Relaxed surfaces of In2S3 (I41md)

Miller indices refer to the conventional cell with roughly a = 7.2 Å, c = 11.4 Å. A slab's termination, or an adsorbate's site, needn't be the most stable one. Unless it was free, the lattice is the bulk crystal's, which may come from another functional.

A (101) slab (12 In and 18 S atoms), relaxed in r2SCAN+rVV10 with the first 13 atoms held:
30
Lattice="7.2235 0 0 -3.6118 6.7611 0 0 0 31.838" pbc="T T F"
In 0 4.401 12.455
S 0 2.138 13.276
S 0 6.447 13.84
S 3.612 4.554 14.803
In -1.709 5.8 15.591
In 1.709 5.8 15.591
In 0 2.368 15.673
S 1.825 1.127 16.91
S 5.398 1.127 16.91
S 0 4.497 16.926
In 0 0.542 18.562
S 3.612 5.041 19.383
S 0 2.589 19.947
S 3.612 0.597 7.44
S 3.612 2.66 7.75
S 0 1.47 8.967
In 1.881 2.771 9.679
In 5.343 2.771 9.679
In 0 6.405 9.722
S -1.825 5.005 10.726
S 1.825 5.005 10.726
S 3.612 1.679 11.156
S 3.612 0.731 20.906
In 1.715 1.985 21.714
In 5.509 1.985 21.714
In 3.612 5.224 21.821
S 0 0.637 23.021
S -1.784 4.044 23.016
S 1.784 4.044 23.016
In 3.612 3.213 24.911

A (101) slab (24 In and 36 S atoms), relaxed in r2SCAN+rVV10 with the first 32 atoms held:
60
Lattice="7.6653 0 0 -0.8581 12.7428 0 0 0 32.6594" pbc="T T F"
S 2.68 0.594 11.625
S 6.512 0.616 11.641
S 4.4 3.814 11.625
S 2.251 6.987 11.641
S 6.083 6.965 11.625
S 0.138 10.185 11.625
In 3.024 2.479 13.276
In 6.428 8.851 13.276
S 1.028 3.546 14.098
S 4.432 9.917 14.098
S 4.829 1.515 14.662
S 0.567 7.887 14.662
S 4.861 5.593 15.624
S 0.599 11.964 15.624
In 3.453 0.313 16.412
In 5.063 3.327 16.412
In 6.857 6.684 16.412
In 0.801 9.699 16.412
In 1.23 3.437 16.494
In 4.634 9.809 16.494
S 3.109 2.434 17.748
S 6.941 2.412 17.731
S 0.996 5.632 17.731
S 2.68 8.784 17.731
S 6.512 8.806 17.748
S 4.4 12.003 17.731
In 7.286 4.298 19.383
In 3.024 10.669 19.383
S 5.29 5.364 20.204
S 1.028 11.735 20.204
S 1.425 3.334 20.768
S 4.829 9.705 20.768
In 6.814 1.935 7.168
S 4.412 2.03 8.06
S 1.319 7.479 8.112
S 3.143 6.505 8.385
S -0.388 12.602 8.432
S 4.038 10.187 9.525
S 0.467 3.786 9.687
In 6.051 11.324 10.192
In 0.816 1.471 10.289
In 2.559 4.843 10.285
In 4.149 7.949 10.347
In 4.647 1.605 10.369
In 0.425 7.989 10.393
S 1.354 7.444 21.542
S 5.733 1.062 21.873
In 1.654 5.224 22.417
In 3.334 8.511 22.422
In 0.134 2.095 22.55
In 5.088 11.488 22.544
In 5.593 5.22 22.553
In 1.184 11.659 22.622
S 3.082 10.595 23.836
S 6.95 10.582 23.84
S 1.927 1.095 23.854
S -0.246 4.288 23.86
S 3.538 4.927 24.004
S 4.656 7.082 23.987
In -0.539 12.575 25.759

A (112) slab (24 In and 36 S atoms), relaxed in r2SCAN+rVV10 with the first 24 atoms held:
60
Lattice="10.2156 0 0 0 15.3306 0 0 0 25.7657" pbc="T T F"
S 6.371 0.724 10.979
S 6.398 4.557 10.979
S 6.371 8.389 10.979
S 6.398 12.222 10.979
In 8.87 0.38 11.176
S 0 2.376 11.197
In 3.9 4.212 11.176
S 2.554 6.208 11.197
In 8.87 8.045 11.176
S 0 10.041 11.197
In 3.9 11.878 11.176
S 2.554 13.873 11.197
S 3.844 2.408 12.863
S 8.925 6.24 12.863
S 3.844 10.073 12.863
S 8.925 13.906 12.863
In 1.346 2.173 13.183
In 1.208 6.006 13.183
In 1.346 9.838 13.183
In 1.208 13.671 13.183
S 1.291 0.295 14.787
S 1.263 4.128 14.787
S 1.291 7.96 14.787
S 1.263 11.793 14.787
S 1.39 11.767 6.481
S 1.383 9.72 6.77
S 7.101 2.997 7.222
In 5.074 4.383 7.386
S 5.155 6.736 7.423
S 4.898 14.213 7.531
S 7.819 10.749 7.613
In 3.406 12.371 7.699
In 9.972 1.772 8.048
In 9.692 9.382 8.246
S 3.757 2.948 8.905
S 9.14 6.992 8.901
S 8.971 14.668 8.899
S 3.804 10.396 9.087
In 6.571 14.072 9.315
In 6.633 6.516 9.371
In 6.307 10.297 9.41
In 6.264 2.543 9.466
S 5.238 5.835 13.95
S 7.387 2.216 14.256
S 8.127 9.704 14.315
S 5.796 12.646 14.728
In 8.944 0.283 14.824
In 3.79 4.099 14.823
In 8.976 7.613 15.056
In 3.752 11.32 15.104
In 6.937 4.68 15.308
In 6.659 10.487 16.103
In 6.034 1.363 16.305
S 8.569 5.843 16.624
S 4.427 9.576 16.588
S 5.145 3.62 16.852
S 8.093 0.069 17.081
In 6.253 13.526 17.098
S 4.42 15.128 17.159
S 7.467 11.705 18.05

A (211) slab (16 In and 24 S atoms), relaxed in r2SCAN+rVV10 with the first 13 atoms held:
40
Lattice="7.6653 0 0 -2.5455 12.5155 0 0 0 27.5468" pbc="T T F"
S 1.886 9.877 11.516
In 6.857 1.313 11.959
S 0.996 2.875 12.597
In -0.38 4.846 13.387
In -1.744 11.197 13.429
In 2.089 11.141 13.555
S 5.719 8.835 13.847
S 2.68 0.124 14.134
S 1.425 6.363 14.126
S 6.512 0.113 14.159
S 5.29 4.316 14.625
In 0.049 8.266 15.067
S 1.854 9.829 15.705
In 3.62 2.203 7.768
S 4.994 4.749 7.808
S 1.197 3.269 8.681
S 5.093 8.713 8.842
In 6.523 3.687 9.397
In 4.766 6.452 9.583
S 5.085 2.041 10.504
In 4.075 9.951 10.589
In 1.781 4.443 10.728
S -0.586 5.668 10.945
S -2.043 11.846 10.985
S 3.423 5.969 11.508
In 1.745 5.891 16.609
S 0.876 3.618 16.718
In 0.439 11.719 16.669
In 6.179 4.806 16.808
S 0.811 0.307 17.191
S 4.624 1.06 17.281
S -0.42 7.062 17.264
In 2.524 2.283 18.009
S 3.601 6.384 18.092
S 4.347 4.473 18.469
S 0.404 10.619 19.107
In -1.567 12.161 19.576
In 2.024 12.505 19.608
S 2.609 1.514 20.387
S 4.04 12.005 20.85

A (110) slab (24 In and 36 S atoms), relaxed in r2SCAN+rVV10 with the first 28 atoms held:
60
Lattice="7.6653 0 0 -1.7163 15.2343 0 0 0 29.801" pbc="T T F"
In 4.634 0.904 12.278
S 5.654 6.917 12.333
In 3.776 8.521 12.278
S 4.796 14.534 12.333
In 0.801 0.904 12.415
S 1.822 6.917 12.36
In -0.057 8.521 12.415
S 0.963 14.534 12.36
S 4.432 2.89 13.624
S 3.574 10.507 13.624
In 5.998 6.72 14.832
In 5.14 14.337 14.832
S 0.567 1.224 14.914
S 0.138 5.033 14.887
S -0.291 8.841 14.914
S -0.72 12.65 14.887
In 6.428 2.911 14.969
In 5.569 10.528 14.969
S 4.003 6.698 16.177
S 3.144 14.316 16.177
S 2.251 3.108 17.441
In 0.372 4.713 17.386
S 1.392 10.725 17.441
In -0.486 12.33 17.386
S 6.083 3.108 17.468
In 4.205 4.713 17.523
S 5.225 10.725 17.468
In 3.347 12.33 17.523
S 5.278 10.656 6.933
S 1.156 10.68 7.212
In -0.797 12.131 7.874
In 3.362 11.057 8.354
S -0.558 14.329 8.662
S -0.049 6.914 8.813
In 0.542 9.215 9.135
S 3.82 4.995 9.219
S 4.443 1.254 9.779
S 3.162 8.905 9.788
In 2.08 6.498 9.854
S 3.527 12.885 9.857
In 1.518 14.191 9.893
In 2.84 3.051 10.124
S -0.392 10.471 11.003
S 0.679 2.935 11.118
S 0.247 6.74 18.686
S -0.822 14.279 18.8
In 2.41 6.861 19.677
In 2.805 2.767 19.91
In 1.649 10.307 19.947
S 4.818 1.467 19.953
S 4.013 5.064 20.021
S 2.73 12.714 20.011
S 3.389 8.804 20.582
In 0.107 13.022 20.67
S -0.476 10.72 20.996
S 0.727 2.904 21.135
In 2.933 14.861 21.442
In 0.491 0.706 21.922
S 0.728 14.492 22.587
S 4.853 14.458 22.858
